Relaxed structures from a DFT study of a free-standing (011) film of 8 cation layers cut from polar orthorhombic (Pca21) HfO2; polar axis c, at +3% biaxial strain, with 1 × (OH⁻ added on the positive face and H⁺ added on the negative face) per 39 Å² cell

They can include metastable forms, forms that only their symmetry keeps from distorting, and reference structures, such as a clean host or a free molecule. Many lattices were held, and may come from another functional. Learned potentials proposed many of the starting structures, and made any amorphous part.

A film (2 H, 16 Hf and 33 O atoms), relaxed in r2SCAN+rVV10:
51
Lattice="5.3815 0 0 0 7.3217 0 0 0 29.5" pbc="T T F"
H 0.471 6.288 7.012
O 0.105 6.949 7.597
O 4.195 1.717 9.342
O 1.378 1.836 9.445
Hf 0.181 0.137 9.458
O 3.685 4.461 9.8
O 0.904 5.302 9.823
Hf 0.026 3.41 9.899
Hf 2.871 1.639 10.92
O 4.082 7.054 10.924
Hf 2.543 5.397 11.083
O 1.417 0.056 11.237
O 4.586 2.75 11.613
O 1.74 3.388 11.556
O 3.96 5.203 12.745
Hf 5.185 7.131 12.791
O 3.377 0.955 13.036
O 1.267 5.503 13.032
Hf 0.225 3.632 13.109
O 0.697 1.489 13.6
O 4.183 3.397 14.569
Hf 2.887 5.271 14.556
Hf 2.495 1.658 14.671
O 1.544 3.604 14.77
O 4.649 6.513 14.774
O 2.001 6.978 15.325
O 3.898 1.545 16.266
Hf 5.181 3.392 16.423
Hf 0.177 7.211 16.416
O 1.187 1.768 16.539
O 3.412 4.652 16.549
O 0.675 5.16 16.976
Hf 2.814 1.592 18.044
O 4.142 6.999 17.963
Hf 2.416 5.3 18.133
O 1.439 7.236 18.294
O 4.589 2.842 18.356
O 1.913 3.302 18.747
O 3.829 5.197 19.726
Hf 5.169 7.008 19.753
O 3.415 0.957 19.971
O 1.144 5.374 20.007
Hf 0.021 3.501 20.147
O 0.64 1.455 20.46
Hf 2.694 5.163 21.43
Hf 2.376 1.625 21.48
O 3.881 3.25 21.502
O 4.652 6.233 21.721
O 1.43 3.543 21.785
O 2.16 7.053 22.186
H 5.129 6.566 22.488

A film (2 H, 16 Hf and 33 O atoms), relaxed in r2SCAN+rVV10:
51
Lattice="5.3815 0 0 0 7.3217 0 0 0 29.5" pbc="T T F"
H 0.455 0.306 7.016
O 0.378 6.888 7.617
O 4.107 2.102 9.233
O 1.68 4.688 9.365
Hf 0.695 6.592 9.491
O 1.433 1.405 9.578
Hf 0.355 3.095 9.819
O 4.651 5.025 9.755
Hf 3.126 1.379 10.788
O 2.362 6.734 10.761
Hf 3.052 4.841 10.876
O 4.91 0.095 11.024
O 4.48 3.03 11.498
O 1.801 3.184 11.522
O 3.951 5.281 12.757
O 3.4 0.93 13.009
Hf 0.252 3.637 13.045
O 1.213 5.488 13.048
Hf 5.197 7.108 12.972
O 0.723 1.522 13.526
O 4.195 3.405 14.512
Hf 2.832 5.283 14.526
Hf 2.506 1.673 14.631
O 1.548 3.597 14.75
O 4.549 6.514 14.886
O 1.924 7.005 15.256
O 3.886 1.562 16.248
Hf 5.161 3.412 16.383
O 1.182 1.792 16.525
O 3.374 4.629 16.535
Hf 0.167 7.239 16.456
O 0.662 5.168 16.967
Hf 2.802 1.614 18.031
O 4.117 7.01 17.967
Hf 2.402 5.294 18.125
O 4.579 2.856 18.336
O 1.424 7.247 18.287
O 1.902 3.309 18.759
O 3.809 5.206 19.723
Hf 5.147 7.019 19.759
O 3.396 0.976 19.962
O 1.12 5.383 19.998
Hf 5.379 3.51 20.135
O 0.616 1.466 20.454
Hf 2.669 5.172 21.423
Hf 2.353 1.639 21.47
O 3.858 3.263 21.495
O 4.628 6.251 21.721
O 1.406 3.555 21.779
O 2.132 7.064 22.172
H 5.117 6.574 22.484

A film (2 H, 16 Hf and 33 O atoms), relaxed in r2SCAN+rVV10:
51
Lattice="5.3815 0 0 0 7.3217 0 0 0 29.6" pbc="T T F"
H 5.156 7.283 6.989
O 0.088 6.848 7.782
O 4.159 1.703 9.491
Hf 0.144 0.128 9.632
O 1.336 1.829 9.609
Hf 5.368 3.417 10.048
O 3.642 4.452 9.963
O 0.857 5.305 10.022
Hf 2.84 1.637 11.083
O 4.061 7.054 11.097
Hf 2.513 5.397 11.256
O 1.407 0.057 11.412
O 1.722 3.381 11.728
O 4.566 2.745 11.764
O 3.939 5.201 12.91
Hf 5.165 7.129 12.967
O 3.359 0.95 13.205
O 1.246 5.5 13.194
Hf 0.199 3.631 13.264
O 0.676 1.492 13.763
O 4.147 3.386 14.721
Hf 2.866 5.273 14.723
Hf 2.472 1.663 14.833
O 1.506 3.612 14.939
O 4.637 6.499 14.949
O 1.977 6.974 15.492
O 3.892 1.526 16.413
Hf 5.167 3.391 16.565
Hf 0.154 7.216 16.604
O 1.183 1.775 16.696
O 3.396 4.643 16.711
O 0.658 5.148 17.164
Hf 2.809 1.575 18.192
O 4.105 7.003 18.152
Hf 2.414 5.352 18.283
O 1.434 7.244 18.428
O 4.61 2.783 18.496
O 1.909 3.307 18.928
O 3.925 5.082 19.774
Hf 5.121 6.999 20.005
O 3.383 0.984 20.136
Hf 0.131 3.496 20.214
O 1.229 5.422 20.222
O 0.682 1.449 20.638
Hf 2.908 5.098 21.527
O 3.958 3.265 21.644
Hf 2.413 1.704 21.655
O 4.465 6.386 21.835
O 1.495 3.513 21.926
O 1.972 7.083 22.484
H 1.013 6.937 22.611
